Relaxed structures from a DFT study of these cases:
- MoOF4 adsorbed on a full inhibitor layer of acetic acid (bound by AcOH → C2H3O2* + ½ H2; 7.4 per nm²) on bare W(110)
- the reaction MoOF4 → MoOF3* + F* at a full inhibitor layer of acetic acid (bound by AcOH → C2H3O2* + ½ H2; 7.4 per nm²) on bare W(110)
- the reaction MoOF4 → MoF4* + O* at a full inhibitor layer of acetic acid (bound by AcOH → C2H3O2* + ½ H2; 7.4 per nm²) on bare W(110)
- the reaction [C2H3O2]* + MoOF4 → F* + [C2H3O2]MoOF3* at a full inhibitor layer of acetic acid (bound by AcOH → C2H3O2* + ½ H2; 7.4 per nm²) on bare W(110)
- MoOF4 adsorbed on a full inhibitor layer of acetic acid (bound by AcOH → C2H3O2* + ½ H2; 7.4 per nm²), less one molecule per cell, on bare W(110)
- the reaction MoOF4 → MoF4* + O* at a full inhibitor layer of acetic acid (bound by AcOH → C2H3O2* + ½ H2; 7.4 per nm²), less one molecule per cell, on bare W(110)

They can include metastable forms and reference structures, such as a clean host or a free molecule. Learned potentials proposed many of the starting structures, and made any amorphous part.

A slab (C22H33O22W84), relaxed in r2SCAN+rVV10 with the first 42 atoms held:
161
Lattice="12.9382 0 0 -5.9863 11.47 0 0 0 25" pbc="T T F"
W 3.862 0.273 6
W 11.586 0.819 6
W 6.373 1.365 6
W 1.159 1.912 6
W 8.883 2.458 6
W 3.669 3.004 6
W -1.545 3.55 6
W 6.179 4.096 6
W 0.965 4.643 6
W 8.69 5.189 6
W 3.476 5.735 6
W -1.738 6.281 6
W 5.986 6.827 6
W 0.772 7.374 6
W 8.497 7.92 6
W 3.283 8.466 6
W -1.931 9.012 6
W 5.793 9.558 6
W 0.579 10.104 6
W -4.635 10.651 6
W 3.09 11.197 6
W 0 0 8.235
W 7.724 0.546 8.235
W 2.51 1.092 8.235
W 10.235 1.639 8.235
W 5.021 2.185 8.235
W -0.193 2.731 8.235
W 7.531 3.277 8.235
W 2.317 3.823 8.235
W 10.042 4.37 8.235
W 4.828 4.916 8.235
W -0.386 5.462 8.235
W 7.338 6.008 8.235
W 2.124 6.554 8.235
W -3.09 7.101 8.235
W 4.635 7.647 8.235
W -0.579 8.193 8.235
W 7.145 8.739 8.235
W 1.931 9.285 8.235
W -3.283 9.832 8.235
W 4.441 10.378 8.235
W -0.772 10.924 8.235
W -1.554 3.552 10.449
W -1.928 9.011 10.448
W 3.856 0.274 10.465
W 11.586 0.813 10.456
W 6.369 1.365 10.481
W 1.16 1.917 10.458
W 8.88 2.455 10.458
W 3.672 3.013 10.47
W 6.171 4.092 10.478
W 0.974 4.64 10.463
W 8.68 5.191 10.457
W 3.482 5.731 10.47
W -1.729 6.286 10.454
W 5.976 6.824 10.474
W 0.777 7.37 10.477
W 8.501 7.92 10.455
W 3.282 8.464 10.468
W 5.796 9.564 10.473
W 0.577 10.105 10.461
W -4.628 10.651 10.459
W 3.089 11.195 10.455
W -0.216 2.734 12.628
W 10.036 4.367 12.635
W -0.012 0.024 12.658
W 7.729 0.524 12.679
W 2.526 1.078 12.669
W 10.193 1.659 12.663
W 5.022 2.182 12.689
W 7.51 3.269 12.672
W 2.294 3.832 12.692
W -0.399 5.474 12.651
W 7.36 5.981 12.659
W 2.142 6.543 12.683
W -3.092 7.121 12.651
W 4.666 7.655 12.673
W -0.58 8.184 12.684
W 7.155 8.764 12.653
W 1.97 9.258 12.661
W -3.291 9.825 12.679
W 4.443 10.407 12.677
W -0.754 10.886 12.654
W 4.811 4.929 12.781
O 12.717 0.022 14.729
O 2.531 0.819 14.748
O 10.142 1.949 14.74
O -0.131 2.848 14.692
O 7.322 3.119 14.742
O 1.946 3.63 14.743
O 9.974 4.167 14.708
O -0.425 5.673 14.716
O 7.654 6.072 14.703
O -3.261 6.984 14.705
O 6.966 8.691 14.719
O 2.057 9.022 14.732
O -3.263 10.067 14.737
O -0.542 10.895 14.719
O 7.51 0.26 14.762
O 5.273 2.248 14.769
O 4.837 4.999 14.752
O 2.25 6.806 14.773
O -0.613 7.893 14.765
O 4.905 7.859 14.76
O 4.653 10.687 14.755
C 9.991 3.061 15.322
C 0.9 3.222 15.322
C 8.658 6.532 15.313
C -0.572 6.766 15.339
C 2.264 7.937 15.347
C 5.927 8.321 15.348
C -3.327 11.176 15.34
C 0.528 11.189 15.329
C 5.647 11.225 15.328
C 6.317 2.658 15.361
C 4.858 5.091 16.051
H 3.542 3.462 16.45
H 2.799 5.039 16.46
O 5.762 5.612 16.688
C 11.539 0.149 16.768
H 11.684 1.226 16.815
C 0.841 3.109 16.814
C 9.798 3.105 16.805
C 3.688 4.492 16.768
C 8.674 6.581 16.805
C -0.685 6.677 16.827
C 2.545 8.002 16.816
C 5.914 8.488 16.833
C 0.589 10.829 16.779
C -3.259 11.168 16.834
C 6.398 2.575 16.854
H 0.388 9.761 16.856
H 8.954 3.757 17.023
H 7.224 1.92 17.125
H 1.278 2.148 17.099
H -0.196 3.126 17.137
H -1.478 5.971 17.07
H 3.268 7.238 17.092
H 8.91 7.601 17.115
H 2.924 8.99 17.065
H 5.075 9.12 17.115
H 3.184 0.62 17.194
H 9.615 2.113 17.207
H 9.47 5.937 17.175
H 0.24 6.266 17.237
H 7.719 6.258 17.205
H 6.847 8.939 17.162
H -2.697 10.301 17.177
H -4.275 11.107 17.236
H 1.564 11.058 17.202
H 4.581 11.36 17.181
H 5.469 2.191 17.269
H 10.681 3.534 17.284
H 6.598 3.565 17.263
H 1.4 3.893 17.314
H 5.78 7.517 17.303
H -0.903 7.646 17.27
H -0.193 11.351 17.332
H 1.632 7.837 17.391
H 6.345 11.153 17.351
H 3.847 4.563 17.843

A slab (C22F4H33MoO23W84), relaxed in r2SCAN+rVV10 with the first 42 atoms held:
167
Lattice="12.9382 0 0 -5.9863 11.47 0 0 0 27.5" pbc="T T F"
W 3.862 0.273 6
W 11.586 0.819 6
W 6.373 1.365 6
W 1.159 1.912 6
W 8.883 2.458 6
W 3.669 3.004 6
W -1.545 3.55 6
W 6.179 4.096 6
W 0.965 4.643 6
W 8.69 5.189 6
W 3.476 5.735 6
W -1.738 6.281 6
W 5.986 6.827 6
W 0.772 7.374 6
W 8.497 7.92 6
W 3.283 8.466 6
W -1.931 9.012 6
W 5.793 9.558 6
W 0.579 10.104 6
W -4.635 10.651 6
W 3.09 11.197 6
W 0 0 8.235
W 7.724 0.546 8.235
W 2.51 1.092 8.235
W 10.235 1.639 8.235
W 5.021 2.185 8.235
W -0.193 2.731 8.235
W 7.531 3.277 8.235
W 2.317 3.823 8.235
W 10.042 4.37 8.235
W 4.828 4.916 8.235
W -0.386 5.462 8.235
W 7.338 6.008 8.235
W 2.124 6.554 8.235
W -3.09 7.101 8.235
W 4.635 7.647 8.235
W -0.579 8.193 8.235
W 7.145 8.739 8.235
W 1.931 9.285 8.235
W -3.283 9.832 8.235
W 4.441 10.378 8.235
W -0.772 10.924 8.235
W -1.556 3.552 10.443
W 3.089 11.194 10.447
W 3.858 0.268 10.467
W 11.589 0.814 10.455
W 6.369 1.361 10.481
W 1.161 1.913 10.46
W 8.88 2.455 10.455
W 3.67 3.005 10.474
W 6.172 4.092 10.473
W 0.972 4.64 10.454
W 8.68 5.193 10.457
W 3.483 5.733 10.464
W -1.733 6.288 10.452
W 5.978 6.824 10.47
W 0.774 7.374 10.475
W 8.505 7.923 10.466
W 3.282 8.464 10.463
W -1.929 9.015 10.462
W 5.799 9.563 10.47
W 0.575 10.105 10.466
W -4.62 10.658 10.464
W -0.214 2.737 12.629
W 10.036 4.366 12.637
W -0.399 5.46 12.631
W -0.014 0.031 12.658
W 7.73 0.523 12.672
W 2.519 1.091 12.75
W 10.199 1.66 12.654
W 5.032 2.175 12.679
W 7.515 3.269 12.669
W 2.282 3.853 12.67
W 7.358 5.977 12.655
W 2.142 6.553 12.672
W -3.09 7.112 12.664
W 4.666 7.656 12.672
W -0.574 8.172 12.692
W 7.149 8.758 12.652
W 1.972 9.261 12.661
W -3.281 9.841 12.724
W 4.438 10.4 12.668
W -0.753 10.876 12.683
W 4.81 4.936 12.782
O 12.675 0.036 14.696
O 7.543 0.285 14.737
F 2.519 1.146 14.651
O 10.168 1.94 14.721
O 5.286 2.256 14.747
O -0.081 2.83 14.679
O 7.332 3.124 14.727
O 1.951 3.714 14.704
O 9.982 4.153 14.7
O 4.791 4.988 14.726
O -0.4 5.599 14.687
O 7.642 6.043 14.681
O -3.274 6.952 14.731
O 4.9 7.858 14.745
O 6.962 8.675 14.708
O 2.062 9.022 14.724
O -3.42 9.943 14.749
O 4.634 10.662 14.722
O -0.492 10.886 14.743
O 2.262 6.809 14.755
O -0.546 7.812 14.77
C 10.028 3.047 15.318
C 0.954 3.215 15.303
C 8.649 6.461 15.321
C -0.489 6.679 15.336
C 2.28 7.936 15.34
C 5.922 8.315 15.345
C 0.58 11.213 15.339
C 5.619 11.215 15.306
C 6.324 2.665 15.352
C 4.84 5.082 16.037
C -3.327 10.091 15.987
H -1.48 9.07 16.082
H 3.596 3.406 16.441
H 2.809 4.964 16.531
O 5.743 5.647 16.627
O -4.153 10.823 16.646
C 11.5 0.098 16.747
H 11.681 1.165 16.839
C 6.396 2.594 16.841
C 0.983 3.018 16.779
C 9.911 3.084 16.805
C 3.724 4.431 16.779
C 8.635 6.409 16.81
C -0.491 6.541 16.824
C 2.572 7.996 16.804
C 5.916 8.484 16.825
C -2.276 9.364 16.753
C 0.689 10.915 16.798
H 0.562 9.842 16.934
H 1.797 2.333 17.018
H 7.262 1.995 17.12
H 0.049 2.592 17.125
H 9.141 3.799 17.085
H -1.318 5.89 17.111
H 0.425 6.032 17.125
H 3.314 7.244 17.066
H 2.933 8.989 17.058
H 5.045 9.062 17.121
H 4.528 11.324 17.135
H 9.675 2.103 17.205
H 10.857 3.425 17.236
H 6.55 3.595 17.244
H 7.889 5.699 17.153
H 9.625 6.171 17.189
H 8.356 7.389 17.206
H -2.725 8.48 17.206
H 6.82 8.986 17.153
H 1.662 11.215 17.179
H 5.49 2.163 17.259
H 1.178 3.947 17.311
H -0.575 7.49 17.341
H 5.842 7.509 17.3
H 6.283 11.068 17.326
H -0.107 11.415 17.349
H 1.673 7.805 17.388
H -1.867 9.982 17.557
H 3.923 4.471 17.848
F 3.516 0.862 17.98
Mo -3.9 11.214 18.594
F -4.488 9.416 18.829
O 0.834 0.742 19.043
F -2.779 10.877 20.059

A slab (C22F4H33MoO23W84, net moment 1 μB), relaxed in r2SCAN+rVV10 with the first 42 atoms held:
167
Lattice="12.9382 0 0 -5.9863 11.47 0 0 0 27.5" pbc="T T F"
W 3.862 0.273 6
W 11.586 0.819 6
W 6.373 1.365 6
W 1.159 1.912 6
W 8.883 2.458 6
W 3.669 3.004 6
W -1.545 3.55 6
W 6.179 4.096 6
W 0.965 4.643 6
W 8.69 5.189 6
W 3.476 5.735 6
W -1.738 6.281 6
W 5.986 6.827 6
W 0.772 7.374 6
W 8.497 7.92 6
W 3.283 8.466 6
W -1.931 9.012 6
W 5.793 9.558 6
W 0.579 10.104 6
W -4.635 10.651 6
W 3.09 11.197 6
W 0 0 8.235
W 7.724 0.546 8.235
W 2.51 1.092 8.235
W 10.235 1.639 8.235
W 5.021 2.185 8.235
W -0.193 2.731 8.235
W 7.531 3.277 8.235
W 2.317 3.823 8.235
W 10.042 4.37 8.235
W 4.828 4.916 8.235
W -0.386 5.462 8.235
W 7.338 6.008 8.235
W 2.124 6.554 8.235
W -3.09 7.101 8.235
W 4.635 7.647 8.235
W -0.579 8.193 8.235
W 7.145 8.739 8.235
W 1.931 9.285 8.235
W -3.283 9.832 8.235
W 4.441 10.378 8.235
W -0.772 10.924 8.235
W -1.556 3.552 10.443
W 3.089 11.194 10.447
W 3.857 0.267 10.467
W 11.589 0.814 10.455
W 6.369 1.361 10.48
W 1.161 1.913 10.459
W 8.88 2.455 10.455
W 3.67 3.005 10.473
W 6.172 4.092 10.472
W 0.972 4.64 10.454
W 8.68 5.193 10.457
W 3.483 5.733 10.463
W -1.733 6.288 10.453
W 5.978 6.824 10.47
W 0.774 7.374 10.475
W 8.505 7.924 10.466
W 3.282 8.464 10.463
W -1.929 9.015 10.462
W 5.799 9.563 10.47
W 0.575 10.104 10.466
W -4.619 10.658 10.464
W -0.214 2.737 12.631
W 10.035 4.366 12.637
W -0.399 5.46 12.632
W -0.013 0.032 12.658
W 7.73 0.523 12.672
W 2.519 1.089 12.748
W 10.199 1.66 12.654
W 5.032 2.174 12.678
W 7.514 3.269 12.67
W 2.281 3.853 12.67
W 7.357 5.977 12.655
W 2.143 6.552 12.673
W -3.09 7.112 12.664
W 4.666 7.656 12.671
W -0.573 8.172 12.692
W 7.149 8.759 12.65
W 1.972 9.261 12.661
W -3.28 9.84 12.729
W 4.438 10.4 12.669
W -0.754 10.876 12.683
W 4.81 4.936 12.784
F 2.523 1.143 14.647
O 12.675 0.038 14.693
O 7.541 0.285 14.735
O 10.169 1.94 14.72
O 5.285 2.255 14.744
O -0.08 2.829 14.679
O 7.331 3.123 14.727
O 1.954 3.71 14.704
O 9.981 4.153 14.699
O 4.789 4.987 14.725
O -0.399 5.6 14.687
O 7.643 6.046 14.68
O -3.273 6.951 14.729
O 4.9 7.859 14.744
O 6.961 8.676 14.706
O 2.061 9.021 14.723
O 4.635 10.662 14.721
O -0.493 10.886 14.74
O 2.262 6.809 14.754
O -0.549 7.813 14.768
O -3.415 9.929 14.751
C 10.028 3.048 15.318
C 0.957 3.21 15.304
C 8.649 6.463 15.32
C -0.491 6.68 15.336
C 2.279 7.936 15.339
C 5.922 8.316 15.344
C 0.578 11.212 15.338
C 5.62 11.215 15.306
C 6.322 2.664 15.351
C 4.84 5.082 16.037
C -3.335 10.097 15.992
H -1.488 9.076 16.088
H 3.598 3.405 16.447
H 2.808 4.963 16.531
O 5.745 5.646 16.623
O -4.165 10.825 16.63
C 11.504 0.097 16.747
H 11.684 1.163 16.841
C 6.392 2.591 16.84
C 0.988 3.009 16.779
C 9.912 3.083 16.805
C 3.724 4.432 16.781
C 8.635 6.414 16.809
C -0.497 6.544 16.824
C 2.571 7.997 16.803
C 5.917 8.483 16.823
C -2.28 9.377 16.76
C 0.687 10.914 16.796
H 0.561 9.841 16.931
H 1.804 2.324 17.017
H 7.258 1.992 17.119
H 0.055 2.581 17.125
H 9.145 3.8 17.087
H -1.321 5.889 17.109
H 0.421 6.039 17.129
H 3.311 7.244 17.067
H 2.933 8.989 17.057
H 5.045 9.059 17.12
H 4.532 11.321 17.137
H 9.675 2.102 17.204
H 10.859 3.421 17.235
H 6.546 3.591 17.245
H 7.89 5.705 17.153
H 9.626 6.176 17.188
H 8.358 7.394 17.205
H -2.734 8.498 17.219
H 6.821 8.986 17.153
H 1.659 11.215 17.178
H 5.486 2.158 17.257
H 1.183 3.937 17.312
H -0.589 7.494 17.34
H 5.844 7.508 17.298
H 6.289 11.067 17.324
H -0.112 11.411 17.348
H 1.671 7.807 17.387
H -1.873 9.999 17.56
H 3.924 4.475 17.85
F 3.521 0.858 17.981
Mo -3.907 11.223 18.618
F -4.495 9.41 18.815
O 0.832 0.753 19.084
F -2.764 10.855 20.067

A slab (C22F4H33MoO23W84), relaxed in r2SCAN+rVV10 with the first 42 atoms held:
167
Lattice="12.9382 0 0 -5.9863 11.47 0 0 0 27.5" pbc="T T F"
W 3.862 0.273 6
W 11.586 0.819 6
W 6.373 1.365 6
W 1.159 1.912 6
W 8.883 2.458 6
W 3.669 3.004 6
W -1.545 3.55 6
W 6.179 4.096 6
W 0.965 4.643 6
W 8.69 5.189 6
W 3.476 5.735 6
W -1.738 6.281 6
W 5.986 6.827 6
W 0.772 7.374 6
W 8.497 7.92 6
W 3.283 8.466 6
W -1.931 9.012 6
W 5.793 9.558 6
W 0.579 10.104 6
W -4.635 10.651 6
W 3.09 11.197 6
W 0 0 8.235
W 7.724 0.546 8.235
W 2.51 1.092 8.235
W 10.235 1.639 8.235
W 5.021 2.185 8.235
W -0.193 2.731 8.235
W 7.531 3.277 8.235
W 2.317 3.823 8.235
W 10.042 4.37 8.235
W 4.828 4.916 8.235
W -0.386 5.462 8.235
W 7.338 6.008 8.235
W 2.124 6.554 8.235
W -3.09 7.101 8.235
W 4.635 7.647 8.235
W -0.579 8.193 8.235
W 7.145 8.739 8.235
W 1.931 9.285 8.235
W -3.283 9.832 8.235
W 4.441 10.378 8.235
W -0.772 10.924 8.235
W -1.554 3.553 10.449
W 8.498 7.916 10.445
W -1.928 9.012 10.435
W -4.628 10.652 10.447
W 3.859 0.277 10.454
W 11.581 0.816 10.453
W 6.374 1.361 10.483
W 1.159 1.922 10.45
W 8.88 2.45 10.463
W 3.676 3.014 10.463
W 6.175 4.09 10.47
W 0.975 4.647 10.469
W 8.681 5.19 10.453
W 3.482 5.737 10.471
W -1.728 6.286 10.454
W 5.97 6.825 10.474
W 0.779 7.377 10.473
W 3.275 8.462 10.491
W 5.787 9.561 10.471
W 0.591 10.098 10.473
W 3.083 11.188 10.474
W 0.006 0.028 12.621
W -0.215 2.739 12.63
W 10.035 4.364 12.637
W -3.097 7.121 12.638
W 7.153 8.759 12.635
W -0.775 10.89 12.625
W 7.701 0.523 12.705
W 2.539 1.084 12.662
W 10.19 1.656 12.667
W 5.023 2.191 12.688
W 7.51 3.269 12.669
W 2.299 3.805 12.676
W -0.412 5.481 12.657
W 7.359 5.982 12.65
W 2.153 6.53 12.742
W 4.666 7.662 12.706
W -0.574 8.201 12.669
W -3.298 9.823 12.657
W 4.458 10.406 12.693
W 4.82 4.93 12.778
W 1.981 9.245 12.756
F 2.167 6.411 14.637
O 12.83 0.037 14.673
O 2.537 0.805 14.726
O 10.157 1.939 14.743
O -0.115 2.88 14.685
O 7.323 3.15 14.728
O 1.977 3.613 14.715
O 9.976 4.153 14.7
O 4.774 5.014 14.717
O -0.475 5.734 14.726
O 7.66 6.061 14.678
O -3.262 6.974 14.689
O -0.623 7.952 14.696
O 7.009 8.694 14.676
O -3.316 10.052 14.704
O 4.776 10.721 14.745
O -0.694 10.928 14.657
O 7.336 0.309 14.815
O 5.267 2.3 14.772
O 4.951 7.86 14.788
O 2.072 9.076 14.852
C 10.019 3.054 15.328
C 0.919 3.262 15.314
C 8.679 6.476 15.299
C -0.64 6.844 15.317
C 6.005 8.291 15.348
C -3.395 11.156 15.319
C 0.303 11.293 15.344
C 5.78 11.251 15.31
C 6.314 2.716 15.362
C 4.825 5.151 16.027
C 2.337 9.009 16.078
H 2.892 11.072 16.202
H 2.759 5.305 16.436
H 3.416 3.687 16.55
O 5.822 5.542 16.605
C 11.752 0.165 16.755
C 9.874 3.105 16.812
C 0.845 3.298 16.803
C 3.616 4.731 16.78
C 8.738 6.389 16.785
C -0.906 6.906 16.774
O 2.072 7.961 16.779
C 6.132 8.347 16.825
C 2.963 10.164 16.787
C -3.463 11.124 16.81
C 0.123 11.079 16.814
H -0.499 0.994 16.891
C 6.408 2.676 16.851
H -1.814 7.487 16.924
H 4.006 9.912 16.922
H 0.033 10.005 16.994
H 5.16 0.054 17.105
H 10.756 0.448 17.07
H 7.221 2.006 17.128
H -0.141 2.984 17.128
H 9.018 3.728 17.059
H 9.646 5.866 17.071
H 6.991 8.954 17.098
H -4.509 11.012 17.103
H 2.896 0.584 17.236
H 9.737 2.116 17.235
H 1.598 2.638 17.235
H 6.649 3.668 17.223
H 1.044 4.302 17.174
H -0.989 5.919 17.219
H 7.86 5.887 17.172
H 6.267 7.335 17.197
H -0.094 7.444 17.25
H 8.802 7.397 17.2
H -2.908 10.271 17.197
H 5.479 2.338 17.3
H 10.758 3.571 17.254
H 5.226 8.696 17.306
H 6.902 0.013 17.425
H 6.091 10.811 17.389
H 3.784 4.866 17.847
H 2.542 10.276 17.784
F 1.343 5.992 18.41
Mo 2.119 7.662 18.836
F 3.876 8.357 18.832
O 0.994 8.805 19.286
F 2.633 6.823 20.438

A slab (C22F4H33MoO23W84, net moment 1 μB), relaxed in r2SCAN+rVV10 with the first 42 atoms held:
167
Lattice="12.9382 0 0 -5.9863 11.47 0 0 0 27.5" pbc="T T F"
W 3.862 0.273 6
W 11.586 0.819 6
W 6.373 1.365 6
W 1.159 1.912 6
W 8.883 2.458 6
W 3.669 3.004 6
W -1.545 3.55 6
W 6.179 4.096 6
W 0.965 4.643 6
W 8.69 5.189 6
W 3.476 5.735 6
W -1.738 6.281 6
W 5.986 6.827 6
W 0.772 7.374 6
W 8.497 7.92 6
W 3.283 8.466 6
W -1.931 9.012 6
W 5.793 9.558 6
W 0.579 10.104 6
W -4.635 10.651 6
W 3.09 11.197 6
W 0 0 8.235
W 7.724 0.546 8.235
W 2.51 1.092 8.235
W 10.235 1.639 8.235
W 5.021 2.185 8.235
W -0.193 2.731 8.235
W 7.531 3.277 8.235
W 2.317 3.823 8.235
W 10.042 4.37 8.235
W 4.828 4.916 8.235
W -0.386 5.462 8.235
W 7.338 6.008 8.235
W 2.124 6.554 8.235
W -3.09 7.101 8.235
W 4.635 7.647 8.235
W -0.579 8.193 8.235
W 7.145 8.739 8.235
W 1.931 9.285 8.235
W -3.283 9.832 8.235
W 4.441 10.378 8.235
W -0.772 10.924 8.235
W -1.553 3.553 10.45
W 8.498 7.916 10.446
W -1.928 9.013 10.435
W -4.628 10.652 10.447
W 3.858 0.278 10.455
W 11.582 0.817 10.453
W 6.375 1.36 10.484
W 1.159 1.923 10.451
W 8.881 2.45 10.463
W 3.677 3.014 10.465
W 6.176 4.089 10.468
W 0.974 4.646 10.469
W 8.681 5.189 10.454
W 3.482 5.737 10.469
W -1.728 6.285 10.455
W 5.971 6.824 10.474
W 0.778 7.378 10.473
W 3.275 8.463 10.488
W 5.788 9.561 10.471
W 0.591 10.1 10.472
W 3.084 11.188 10.474
W 0.005 0.03 12.622
W -0.209 2.742 12.636
W 10.037 4.365 12.639
W 7.358 5.979 12.65
W -3.096 7.122 12.639
W 7.152 8.762 12.637
W -0.775 10.892 12.627
W 7.702 0.52 12.707
W 2.539 1.084 12.664
W 10.193 1.656 12.666
W 5.025 2.191 12.689
W 7.512 3.268 12.671
W 2.3 3.804 12.677
W -0.414 5.479 12.662
W 2.152 6.533 12.73
W 4.666 7.658 12.703
W -0.577 8.202 12.665
W -3.298 9.822 12.658
W 4.457 10.403 12.692
W 4.821 4.93 12.777
W 1.98 9.248 12.76
F 2.155 6.424 14.622
O 12.826 0.037 14.675
O 2.536 0.801 14.726
O 10.168 1.936 14.741
O -0.098 2.885 14.688
O 7.328 3.144 14.728
O 1.996 3.615 14.724
O 9.979 4.149 14.701
O 4.746 5.007 14.715
O -0.476 5.743 14.729
O 7.658 6.064 14.673
O -3.263 6.972 14.689
O -0.628 7.959 14.691
O 7.002 8.692 14.68
O -3.314 10.049 14.703
O 4.775 10.714 14.739
O -0.692 10.929 14.658
O 7.34 0.306 14.817
O 5.269 2.301 14.771
O 4.948 7.845 14.785
O 2.056 9.085 14.834
C 10.026 3.049 15.328
C 0.937 3.261 15.321
C 8.679 6.468 15.297
C -0.645 6.854 15.317
C 6.001 8.274 15.348
C -3.393 11.152 15.32
C 5.778 11.24 15.31
C 0.309 11.286 15.345
C 6.318 2.709 15.362
C 4.82 5.168 16.023
C 2.304 8.992 16.069
H 2.907 11.039 16.209
H 2.742 5.439 16.395
O 5.86 5.46 16.582
H 3.366 3.83 16.696
C 11.749 0.131 16.761
C 9.887 3.095 16.813
C 0.865 3.28 16.809
C 3.586 4.891 16.802
C 8.74 6.362 16.782
C -0.935 6.924 16.769
O 1.985 7.959 16.751
C 6.131 8.296 16.826
C 2.973 10.121 16.78
C -3.455 11.118 16.811
C 0.133 11.059 16.814
H -0.491 0.949 16.915
C 6.417 2.649 16.851
H -1.882 7.445 16.887
H 4.014 9.844 16.88
H 0.021 9.985 16.982
H 5.183 0.05 17.118
H 10.756 0.42 17.076
H 7.213 1.956 17.116
H -0.117 2.951 17.133
H 9.031 3.713 17.067
H 9.652 5.841 17.058
H 6.979 8.911 17.115
H -4.5 11.006 17.109
H 2.907 0.577 17.236
H 9.755 2.102 17.231
H 1.626 2.623 17.232
H 6.681 3.631 17.234
H 1.052 4.283 17.19
H 7.867 5.847 17.162
H -0.96 5.944 17.234
H 6.292 7.275 17.166
H 8.797 7.363 17.214
H -0.176 7.53 17.25
H -2.898 10.264 17.193
H 5.479 2.329 17.298
H 10.772 3.56 17.253
H 5.219 8.605 17.324
H 6.073 10.761 17.381
H 0.938 11.437 17.426
H 3.764 5.127 17.849
H 2.58 10.227 17.788
F 1.26 5.983 18.417
Mo 2.051 7.655 18.845
F 3.851 8.249 18.794
O 0.952 8.832 19.281
F 2.543 6.823 20.463

A slab (C20F4H30MoO21W84), relaxed in r2SCAN+rVV10 with the first 42 atoms held:
160
Lattice="12.9382 0 0 -5.9863 11.47 0 0 0 27.5" pbc="T T F"
W 3.862 0.273 6
W 11.586 0.819 6
W 6.373 1.365 6
W 1.159 1.912 6
W 8.883 2.458 6
W 3.669 3.004 6
W -1.545 3.55 6
W 6.179 4.096 6
W 0.965 4.643 6
W 8.69 5.189 6
W 3.476 5.735 6
W -1.738 6.281 6
W 5.986 6.827 6
W 0.772 7.374 6
W 8.497 7.92 6
W 3.283 8.466 6
W -1.931 9.012 6
W 5.793 9.558 6
W 0.579 10.104 6
W -4.635 10.651 6
W 3.09 11.197 6
W 0 0 8.235
W 7.724 0.546 8.235
W 2.51 1.092 8.235
W 10.235 1.639 8.235
W 5.021 2.185 8.235
W -0.193 2.731 8.235
W 7.531 3.277 8.235
W 2.317 3.823 8.235
W 10.042 4.37 8.235
W 4.828 4.916 8.235
W -0.386 5.462 8.235
W 7.338 6.008 8.235
W 2.124 6.554 8.235
W -3.09 7.101 8.235
W 4.635 7.647 8.235
W -0.579 8.193 8.235
W 7.145 8.739 8.235
W 1.931 9.285 8.235
W -3.283 9.832 8.235
W 4.441 10.378 8.235
W -0.772 10.924 8.235
W 8.876 2.465 10.447
W -1.931 9.017 10.444
W 3.86 0.274 10.459
W 11.577 0.824 10.495
W 6.383 1.361 10.481
W 1.15 1.912 10.475
W 3.674 2.998 10.452
W -1.554 3.558 10.46
W 6.179 4.084 10.455
W 0.973 4.638 10.46
W 8.681 5.201 10.452
W 3.479 5.724 10.455
W -1.729 6.29 10.454
W 5.978 6.828 10.459
W 0.769 7.364 10.468
W 8.496 7.926 10.455
W 3.277 8.457 10.46
W 5.793 9.575 10.488
W 0.584 10.104 10.461
W -4.636 10.658 10.479
W 3.103 11.196 10.491
W -0.151 2.783 12.639
W 10.027 4.412 12.625
W 7.346 5.991 12.644
W -0.729 10.898 12.635
W 7.767 0.508 12.717
W 2.548 1.079 12.661
W 10.119 1.753 12.739
W 5.057 2.188 12.684
W 7.528 3.285 12.661
W 2.336 3.824 12.693
W 4.815 4.889 12.665
W -0.413 5.485 12.677
W 2.115 6.52 12.661
W -3.122 7.16 12.656
W 4.658 7.61 12.656
W -0.613 8.188 12.672
W 7.145 8.746 12.651
W 1.935 9.211 12.651
W -3.27 9.842 12.671
W 4.439 10.3 12.737
W -5.913 11.44 12.788
O 11.176 0.401 13.813
O 2.681 0.871 14.72
O 0.036 2.841 14.714
O 7.334 3.228 14.729
O 2.105 3.664 14.749
O 10.053 4.443 14.75
O 4.895 5.12 14.72
O -0.473 5.721 14.747
O 7.545 6.132 14.714
O 2.12 6.72 14.735
O -3.381 7.085 14.717
O 4.735 7.335 14.728
O -0.711 7.934 14.734
O 7.167 8.84 14.728
O 1.886 8.926 14.706
O -3.131 10.118 14.741
O -0.554 10.955 14.707
O 7.528 0.139 14.777
O 5.293 2.344 14.762
O 10.208 2.275 14.802
F 4.485 9.898 14.82
O -5.717 11.049 14.853
C 6.291 2.862 15.349
C 1.081 3.204 15.335
C 4.84 6.231 15.328
C 8.534 6.641 15.316
C -0.677 6.823 15.34
C 2.03 7.838 15.333
C -3.159 11.24 15.329
Mo 9.679 0.276 15.351
C 10.195 3.397 15.419
C 7.116 9.916 15.395
C 0.473 11.211 15.382
F 11.212 0.501 16.48
F 8.719 1.409 16.567
F 3.079 10.485 16.641
C 6.262 3.042 16.831
C 1.093 3.087 16.823
C 4.883 6.203 16.82
C 8.496 6.696 16.809
C -0.922 6.803 16.813
C 2.109 7.868 16.821
C -3.048 11.301 16.817
C 10.409 3.45 16.89
C 6.923 9.804 16.872
C 0.369 11.089 16.861
H -1.883 6.324 16.983
H 5.968 9.299 17.035
H 3.609 0.644 17.09
H 0.444 2.268 17.131
H 6.803 3.951 17.085
H -1.85 4.273 17.103
H 5.764 5.658 17.144
H 7.489 6.925 17.145
H 3.049 8.341 17.099
H -0.087 10.122 17.079
H 1.958 0.065 17.233
H 5.655 0.378 17.209
H 10.807 2.507 17.248
H 2.112 2.94 17.175
H 5.235 3.09 17.189
H 4.013 5.658 17.191
H 8.777 5.719 17.211
H 2.047 6.863 17.228
H 4.894 7.208 17.231
H -3.745 7.444 17.18
H -0.955 7.814 17.213
H 1.327 8.502 17.23
H -2.694 10.356 17.223
H 6.797 2.218 17.303
H 0.707 4.014 17.255
H -0.16 6.218 17.325
H 7.717 9.199 17.306
H 6.869 10.781 17.334
H 9.455 3.63 17.388
H 1.323 11.196 17.358
